Relaxed surfaces of PrIr2Si2 (I4/mmm)

Miller indices refer to the conventional cell with roughly a = 4.1 Å, c = 10.2 Å. A slab's termination, or an adsorbate's site, needn't be the most stable one. Unless it was free, the lattice is the bulk crystal's, which may come from another functional.

A (001) slab (6 Ir, 3 Pr and 6 Si atoms), relaxed in r2SCAN with the first 5 atoms held:
15
Lattice="4.1089 0 0 0 4.1089 0 0 0 29.6102" pbc="T T F"
Si 2.054 2.054 12.897
Ir 2.054 0 14.155
Ir 0 2.054 14.155
Si 0 0 15.413
Pr 2.054 2.054 16.713
Si 0 0 7.923
Ir 2.054 0 9.093
Ir 0 2.054 9.093
Si 2.054 2.054 10.282
Pr 0 0 11.626
Si 0 0 17.966
Ir 2.054 0 19.268
Ir 0 2.054 19.268
Si 2.054 2.054 20.558
Pr 0 0 21.656

A (001) slab (12 Ir, 6 Pr and 12 Si atoms), relaxed in r2SCAN:
30
Lattice="4.1089 0 0 0 8.2178 0 0 0 30.9108" pbc="T T F"
Pr 0 8.215 8.043
Si 2.054 2.077 9.081
Si 2.054 6.146 9.087
Ir 2.054 0.003 10.388
Ir 0 2.054 10.352
Ir 2.054 4.11 10.363
Ir 0 6.166 10.355
Si 0 0.003 11.61
Si 0 4.107 11.57
Pr 2.054 2.049 12.923
Pr 2.054 6.171 12.918
Si 0 0.001 14.193
Si 0 4.11 14.19
Ir 0 2.055 15.458
Ir 2.054 4.108 15.453
Ir 0 6.164 15.454
Ir 2.054 8.217 15.456
Si 2.054 2.054 16.721
Si 2.054 6.163 16.718
Pr 0 4.115 17.988
Pr 0 8.21 17.993
Si 2.054 2.056 19.341
Si 2.054 6.16 19.301
Ir 0 2.054 20.547
Ir 0 6.16 20.523
Ir 2.054 4.11 20.559
Ir 2.054 8.215 20.555
Si 0 0.018 21.824
Si 0 4.087 21.829
Pr 2.054 6.166 22.868

A (105) slab (24 Ir, 12 Pr and 24 Si atoms), relaxed in r2SCAN:
60
Lattice="4.1089 0 0 0 22.9523 0 0 0 26.5524" pbc="T T F"
Pr 0 0.163 7.961
Si 2.054 2.46 8.084
Si 0 13.948 8.195
Ir 0 16.281 8.502
Ir 2.054 4.816 8.572
Ir 0 2.949 9.2
Ir 2.054 14.443 9.219
Si 0 5.447 9.346
Si 2.054 16.902 9.3
Pr 2.054 7.884 9.582
Pr 0 19.315 9.635
Si 2.054 21.677 9.813
Si 0 10.219 9.868
Ir 2.054 1.127 10.141
Ir 0 12.597 10.117
Ir 2.054 10.76 11.004
Ir 0 22.247 11.006
Si 0 1.694 11.235
Si 2.054 13.142 11.191
Pr 2.054 4.141 11.443
Pr 0 15.644 11.455
Si 0 6.539 11.673
Si 2.054 18.029 11.679
Ir 0 8.926 11.911
Ir 2.054 20.422 11.9
Ir 2.054 7.083 12.782
Ir 0 18.569 12.793
Si 2.054 9.482 13.014
Si 0 20.969 13.04
Pr 2.054 0.422 13.26
Pr 0 11.939 13.292
Si 0 2.879 13.539
Si 2.054 14.345 13.512
Ir 0 5.278 13.771
Ir 2.054 16.745 13.759
Ir 2.054 3.436 14.641
Ir 0 14.891 14.652
Si 2.054 5.822 14.879
Si 0 17.285 14.874
Pr 0 8.22 15.11
Pr 2.054 19.67 15.098
Si 2.054 10.667 15.317
Si 0 22.172 15.361
Ir 0 1.601 15.548
Ir 2.054 13.067 15.547
Ir 0 11.235 16.411
Ir 2.054 22.717 16.435
Si 2.054 2.143 16.684
Si 0 13.637 16.739
Pr 2.054 15.999 16.917
Pr 0 4.477 16.971
Si 2.054 6.915 17.206
Si 0 18.412 17.252
Ir 0 20.871 17.333
Ir 2.054 9.413 17.353
Ir 0 7.546 17.98
Ir 2.054 19.033 18.051
Si 2.054 21.366 18.358
Si 0 9.901 18.469
Pr 2.054 12.198 18.592

A (103) slab (12 Ir, 6 Pr and 12 Si atoms), relaxed in r2SCAN:
30
Lattice="4.1089 0 0 -2.0544 8.0106 0 0 0 29.9955" pbc="T T F"
Ir 2.054 1.738 8.111
Si 0 7.342 8.156
Pr 2.054 4.988 8.369
Si 0 2.531 8.718
Ir 0 0.064 9.122
Ir 0 6.503 10.452
Si 0 4.128 10.717
Pr 2.054 1.737 11.06
Si 2.054 7.304 11.373
Ir 2.054 4.901 11.701
Ir 0 3.333 13.034
Si 0 0.95 13.377
Pr 0 6.538 13.688
Si 2.054 4.132 13.985
Ir 2.054 1.747 14.348
Ir 0 0.156 15.648
Si 2.054 5.781 16.011
Pr 0 3.375 16.307
Si 2.054 0.953 16.619
Ir 0 6.58 16.961
Ir 2.054 5.012 18.295
Si 2.054 2.609 18.622
Pr 0 0.165 18.936
Si 0 5.785 19.279
Ir 0 3.41 19.543
Ir 2.054 1.839 20.874
Si 0 7.381 21.277
Pr 2.054 4.925 21.626
Si 0 2.571 21.839
Ir 0 0.164 21.885

A (104) slab (20 Ir, 10 Pr and 20 Si atoms), relaxed in r2SCAN with the first 15 atoms held:
50
Lattice="4.1089 0 0 0 19.3613 0 0 0 26.4193" pbc="T T F"
Ir 2.054 7.545 12.124
Si 2.054 9.954 12.106
Pr 0 12.385 12.124
Si 2.054 14.817 12.142
Ir 2.054 17.226 12.124
Pr 2.054 0.961 13.21
Si 0 3.392 13.228
Ir 0 5.801 13.21
Ir 0 15.482 13.21
Si 0 17.891 13.191
Ir 2.054 4.057 14.296
Si 2.054 6.466 14.277
Pr 0 8.897 14.296
Si 2.054 11.329 14.314
Ir 2.054 13.738 14.296
Pr 0 0.196 7.946
Si 2.054 2.498 7.852
Ir 2.054 4.891 8.125
Si 0 5.591 8.836
Pr 2.054 8.051 8.821
Ir 0 3.085 8.918
Si 0 10.401 8.927
Ir 0 12.781 9.183
Si 2.054 13.499 9.866
Si 2.054 18.288 9.925
Ir 2.054 1.35 10.023
Ir 2.054 11.005 9.981
Pr 0 15.915 9.971
Pr 2.054 4.48 11.039
Si 0 6.898 11.04
Si 0 2.015 11.058
Ir 0 9.282 11.083
Ir 0 18.964 11.053
Ir 0 11.998 15.338
Ir 0 2.316 15.366
Si 0 14.387 15.381
Pr 2.054 16.784 15.361
Si 0 19.29 15.409
Ir 2.054 0.562 16.43
Si 2.054 2.959 16.449
Ir 2.054 10.262 16.435
Pr 0 5.315 16.494
Si 2.054 7.767 16.511
Ir 0 8.468 17.218
Si 0 10.856 17.489
Ir 0 18.156 17.486
Pr 2.054 13.217 17.581
Si 0 15.699 17.581
Ir 2.054 16.365 18.341
Si 2.054 18.725 18.46
